Relaxed surfaces of Ca3SiO5 (R3m)

Miller indices refer to the conventional cell with roughly a = 7.2 Å, c = 25.5 Å. A slab's termination, or an adsorbate's site, needn't be the most stable one. Unless it was free, the lattice is the bulk crystal's, which may come from another functional.

A (10-14) slab (27 Ca, 45 O and 9 Si atoms), relaxed in r2SCAN with the first 32 atoms held:
81
Lattice="7.1183 0 0 0 11.7387 0 0 0 28.2236" pbc="T T F"
O 3.559 7.47 11.72
Ca 1.783 5.811 11.911
Ca 5.335 5.811 11.911
O 0 4.17 12.078
O 3.559 10.729 12.115
Ca 1.606 2.461 12.455
Ca 5.512 2.461 12.455
O 1.334 7.721 13.273
O 5.784 7.721 13.273
Si 3.559 11.446 13.577
O 2.22 0.614 13.77
O 4.898 0.614 13.77
O 2.236 4.281 13.777
O 4.882 4.281 13.777
Ca 0 11.54 13.764
O 0 2.123 14.086
Ca 3.559 7.965 14.107
Si 0 7.865 14.211
Ca 0 4.41 14.442
Si 3.559 4.407 14.725
O 3.559 10.29 14.711
O 0 9.339 14.923
O 3.559 5.886 15.414
O 0 6.685 15.369
Ca 1.607 1.75 15.751
Ca 5.511 1.75 15.751
O 3.559 3.223 15.885
O 0 0.048 16.121
Ca 1.776 10.128 16.312
Ca 5.343 10.128 16.312
O 0 3.307 16.516
O 3.559 8.487 16.48
Ca 3.56 1.865 7.424
O 3.56 11.464 7.403
Ca 1.989 9.962 8.099
Ca 5.127 9.959 8.104
O 1.371 7.817 8.553
O 5.739 7.815 8.575
O 2.259 2.955 8.893
O 4.86 2.955 8.895
O 0.002 5.508 9.026
Si 0.002 7.109 9.17
Ca 3.554 7.135 9.347
O 3.555 9.408 9.515
Ca 0 3.436 9.601
O 1.343 11.314 9.651
O 5.772 11.312 9.655
Si 3.559 3.356 9.834
Ca 3.558 0.088 10.192
O 3.559 4.904 10.38
Si 7.118 11.628 10.514
O 0.014 7.446 10.792
O -0.001 1.427 11.043
O 3.559 2.316 11.112
Ca 1.821 9.084 11.386
Ca 5.3 9.081 11.383
O 0 10.527 11.735
Ca 1.96 6.816 16.815
Ca 5.22 6.768 16.954
O 2.25 0.32 17.465
O 4.905 0.382 17.527
Si 0.078 3.891 18.042
O 5.886 8.651 17.983
Ca 3.558 4.041 18.128
O 1.338 4.953 18.076
O 5.801 4.716 18.347
O 1.389 8.313 18.435
Ca 7.099 0.362 18.458
Si 3.555 0.473 18.464
O 3.675 6.585 18.708
Ca 3.655 8.927 18.802
O 3.492 2 19.086
O 0.371 2.712 19.145
Si 7.057 8.72 19.152
O 3.53 11.017 19.526
O 0.005 10.229 19.666
Ca 1.726 6.281 19.865
Ca 5.057 5.813 20.197
O 6.765 7.425 20.17
Ca 2.146 2.695 20.584
O 3.069 4.629 20.64

A (11-20) slab (27 Ca, 45 O and 9 Si atoms), relaxed in r2SCAN with the first 33 atoms held:
81
Lattice="9.3342 0 0 3.9058 11.0699 0 0 0 25.6896" pbc="T T F"
Ca 7.035 4.705 10.892
Ca 3.69 5.131 10.893
Ca 2.042 2.148 11.061
Ca 8.662 7.683 11.069
Ca 4.32 10.24 11.238
Ca 10.31 10.666 11.238
O 5.18 3.401 11.506
O 10.728 4.403 11.51
O 6.393 6.862 11.522
O 1.339 0.656 12.845
O 6.2 1.319 12.845
Ca 8.524 1.669 12.845
O 3.607 1.769 12.845
Si 5.06 2.481 12.845
O 8.407 4.122 12.845
Si 9.891 4.85 12.845
O 9.71 6.478 12.845
O 4.054 6.565 12.845
Si 5.542 7.295 12.845
Ca 11.536 8.168 12.845
O 5.384 8.919 12.845
O 9.395 9.184 12.845
Ca 7.308 10.445 12.845
O 12.004 10.464 12.845
O 5.18 3.401 14.184
O 10.728 4.403 14.179
O 6.393 6.862 14.168
Ca 4.32 10.24 14.451
Ca 10.31 10.666 14.452
Ca 2.042 2.148 14.628
Ca 8.662 7.683 14.62
Ca 7.035 4.705 14.798
Ca 3.69 5.131 14.797
O 8.627 1.638 7.723
Ca 3.762 5.281 7.745
Ca 7.698 4.596 7.784
O 11.442 6.889 8.021
Ca 4.514 10.902 8.095
O 5.697 4.339 8.212
O 6.542 9.828 8.171
O 2.88 3.966 9.203
Si 2.817 7.711 9.243
O 3.379 9.252 9.175
Si 8.357 1.949 9.287
Ca 4.936 2.485 9.26
O 8.051 6.23 9.326
O 4.204 6.779 9.413
Ca 6.185 7.756 9.358
O 8.571 3.562 9.537
Ca 10.256 5.308 9.486
Si 7.387 10.364 9.48
O 3.418 0.913 9.623
O 8.858 9.732 9.766
O 6.922 1.504 9.901
O 9.511 1.122 10.149
O 11.205 7.494 10.574
O 6.508 9.701 10.706
O 6.508 9.701 14.983
O 11.205 7.494 15.115
O 9.511 1.122 15.54
O 6.922 1.504 15.789
O 8.858 9.732 15.923
O 3.418 0.913 16.066
O 8.571 3.562 16.153
Ca 10.256 5.308 16.204
Si 7.387 10.364 16.209
O 4.204 6.779 16.277
Ca 6.185 7.756 16.331
Si 8.357 1.949 16.403
Ca 4.936 2.485 16.43
O 8.051 6.23 16.364
Si 2.817 7.711 16.447
O 2.88 3.966 16.487
O 3.379 9.252 16.514
O 5.697 4.339 17.478
O 6.542 9.828 17.519
Ca 4.514 10.902 17.595
O 11.442 6.889 17.669
Ca 7.698 4.596 17.905
Ca 3.762 5.281 17.945
O 8.627 1.638 17.966

A (10-14) slab (27 Ca, 45 O and 9 Si atoms), relaxed in r2SCAN with the first 31 atoms held:
81
Lattice="7.1183 0 0 0 11.7387 0 0 0 28.0565" pbc="T T F"
Ca 1.776 7.022 11.744
Ca 5.343 7.022 11.744
O 0 0.201 11.948
O 3.559 5.381 11.911
Ca 1.953 3.672 12.288
Ca 5.166 3.672 12.288
O 2.225 8.932 13.106
O 4.893 8.932 13.106
Si 0 0.918 13.41
Ca 3.559 1.012 13.597
O 1.339 1.825 13.603
O 5.78 1.825 13.603
O 1.323 5.492 13.61
O 5.795 5.492 13.61
O 3.559 3.334 13.919
Ca 0 9.175 13.94
Si 3.559 9.076 14.044
Ca 3.559 5.62 14.275
O 0 11.501 14.544
Si 0 5.617 14.557
O 3.559 10.55 14.756
O 0 7.097 15.246
O 3.559 7.895 15.201
Ca 1.952 2.961 15.584
Ca 5.166 2.961 15.584
O 0 4.434 15.718
O 3.559 1.259 15.954
Ca 1.783 11.338 16.145
Ca 5.335 11.338 16.145
O 3.559 4.518 16.349
O 0 9.697 16.312
O 0 0.569 7.44
Ca 1.642 11.027 7.935
Ca 5.476 11.027 7.935
O 2.185 8.898 8.494
O 4.933 8.898 8.494
O 3.559 6.613 8.944
Ca 0 8.163 9.132
Si 3.559 8.205 9.093
O 1.366 4.034 9.18
O 5.752 4.034 9.18
O 0 10.453 9.328
Ca 3.559 4.505 9.412
O 2.215 0.597 9.602
O 4.903 0.597 9.602
Ca 0 1.592 9.598
Si 0 4.501 9.899
Si 3.559 0.958 10.449
O 0 6.092 10.369
O 3.559 8.54 10.712
O 3.559 2.467 11.047
Ca 1.674 10.34 11.106
Ca 5.445 10.34 11.106
O 0 3.521 11.251
O 0 8.61 11.495
O 3.559 11.601 11.692
Ca 1.629 8.073 16.572
Ca 5.489 8.073 16.572
O 1.335 1.591 17.427
O 5.784 1.591 17.427
Ca 0 5.383 17.786
Si 3.559 4.952 17.904
O 2.222 9.695 18.027
O 4.897 9.695 18.027
Ca 3.559 1.443 18.224
O 2.21 5.803 18.304
O 4.908 5.803 18.304
Si 0 1.657 18.367
O 0 7.749 18.479
Ca 0 10.152 18.582
O 3.559 3.685 18.987
Si 3.559 9.93 18.976
O 0 3.201 19.064
O 0 0.47 19.431
O 3.559 11.415 19.535
Ca 1.689 7.371 19.866
Ca 5.429 7.371 19.866
O 3.559 8.636 20.029
Ca 1.643 4.122 20.219
Ca 5.475 4.122 20.219
O 0 5.655 20.421

A (0001) slab (36 Ca, 60 O and 12 Si atoms), relaxed in r2SCAN with the first 54 atoms held:
108
Lattice="7.1183 0 0 0 12.3292 0 0 0 31.7816" pbc="T T F"
Ca 1.952 1.127 12.1
Ca 5.166 1.127 12.1
Ca 3.559 3.91 12.1
Ca 1.607 7.292 12.1
Ca 5.511 7.292 12.1
Ca 0 10.075 12.1
Si 0 4.11 12.164
Si 3.559 10.274 12.164
O 1.339 3.337 12.675
O 5.78 3.337 12.675
O 0 5.656 12.675
O 2.22 9.501 12.675
O 4.898 9.501 12.675
O 3.559 11.82 12.675
O 0 0 13.058
O 3.559 6.165 13.058
O 3.559 2.055 13.532
O 0 8.219 13.532
Si 0 0 14.715
Si 3.559 6.165 14.715
Ca 3.559 0.2 14.915
Ca 1.953 2.982 14.915
Ca 5.166 2.982 14.915
Ca 0 6.365 14.915
Ca 1.606 9.147 14.915
Ca 5.512 9.147 14.915
O 1.323 0.764 15.289
O 5.795 0.764 15.289
O 3.559 4.637 15.289
O 2.236 6.929 15.289
O 4.882 6.929 15.289
O 0 10.801 15.289
O 0 4.11 15.891
O 3.559 10.274 15.891
O 3.559 2.055 16.399
O 0 8.219 16.399
Si 0 4.11 17.544
Si 3.559 10.274 17.544
Ca 1.776 1.025 17.688
Ca 5.343 1.025 17.688
Ca 3.559 4.114 17.688
Ca 1.783 7.19 17.688
Ca 5.335 7.19 17.688
Ca 0 10.279 17.688
O 0 2.569 18.098
O 1.334 4.88 18.098
O 5.784 4.88 18.098
O 3.559 8.734 18.098
O 2.225 11.045 18.098
O 4.893 11.045 18.098
O 3.559 2.055 18.925
O 0 8.219 18.925
O 0 0 19.006
O 3.559 6.165 19.006
O 3.559 9.941 8.024
O 0 3.975 8.073
O 1.416 0.504 8.539
O 5.702 0.504 8.539
Ca 3.559 12.063 8.616
Ca 0 5.868 9.108
Ca 1.566 2.812 9.221
Ca 5.552 2.812 9.221
Si 0 0.192 9.296
Ca 1.843 9.404 9.263
Ca 5.275 9.404 9.263
Si 3.559 6.116 9.459
O 3.559 4.551 9.569
O 2.203 6.909 9.577
O 4.915 6.909 9.577
O 0 10.952 9.839
O 0 1.341 10.506
O 3.559 10.284 10.546
O 3.559 1.992 10.577
O 0 4.207 10.561
O 0 8.219 10.612
Ca 3.559 8.048 20.414
Ca 0 1.873 20.533
Si 3.559 2.05 20.534
Ca 1.94 5.186 20.451
Ca 5.178 5.186 20.451
Si 0 8.217 20.525
Ca 1.632 11.421 20.475
Ca 5.486 11.421 20.475
O 2.215 1.272 21.023
O 4.903 1.272 21.023
O 3.559 3.61 21.016
O 1.334 7.443 21.051
O 5.784 7.443 21.051
O 0 9.743 21.085
O 0 4.155 21.223
O 3.559 10.23 21.285
O 3.559 6.171 22.05
O 0 12.326 22.052
Si 0 4.132 22.899
Si 3.559 10.236 22.96
Ca 1.961 7.064 23.133
Ca 5.157 7.064 23.133
Ca 0 10.552 23.157
Ca 1.769 1.033 23.28
Ca 5.349 1.033 23.28
O 0 2.564 23.319
Ca 3.559 4.074 23.277
O 1.345 4.94 23.38
O 5.774 4.94 23.38
O 2.19 10.989 23.433
O 4.928 10.989 23.433
O 3.559 8.66 23.457
O 3.559 2.041 23.869

A (01-12) slab (18 Ca, 30 O and 6 Si atoms), relaxed in r2SCAN with the first 20 atoms held:
54
Lattice="7.1183 0 0 0 9.3342 0 0 0 26.0025" pbc="T T F"
Ca 1.606 4.32 11.185
Ca 5.512 4.32 11.185
Si 3.559 7.177 11.33
O 0 2.67 11.409
Ca 0 7.308 11.39
Ca 1.607 0.976 11.611
Ca 5.511 0.976 11.611
O 0 5.244 12.671
O 3.559 1.339 13.045
O 3.559 6.996 12.958
O 0 0.772 13.334
O 2.236 3.679 13.341
O 4.882 3.679 13.341
Ca 0 3.095 13.683
Si 3.559 2.828 13.775
O 0 7.513 13.784
Ca 1.783 5.948 14.163
Ca 5.335 5.948 14.163
Si 0 8.966 14.496
Ca 3.559 8.821 14.647
O 3.559 3.272 7.819
O 0 4.172 7.798
Ca 3.559 5.367 8.042
O 1.401 6.516 7.985
O 5.717 6.516 7.985
Si 0 5.674 8.332
O 3.559 0.57 8.435
Ca 1.775 8.568 8.757
Ca 5.344 8.568 8.757
Si 3.559 2.151 8.949
Ca 0 2.42 9.077
O 0 0.087 9.787
O 2.229 2.34 9.914
O 4.889 2.34 9.914
O 0 5.562 10.004
O 3.559 5.72 10.566
O 2.214 8.043 10.953
O 4.904 8.043 10.953
O 3.559 2.491 15.378
O 1.328 9.075 15.473
O 5.79 9.075 15.473
O 3.559 6.7 15.726
O 1.367 5.002 16.097
O 5.751 5.002 16.097
Ca 3.559 4.44 16.623
Si 0 4.772 16.987
Ca 1.896 7.459 17.078
Ca 5.223 7.459 17.078
Ca 2.03 1.702 17.169
Ca 5.088 1.702 17.169
O 0 3.162 17.38
O 3.559 9.067 17.354
O 0 6.165 17.906
O 3.559 2.863 18.055
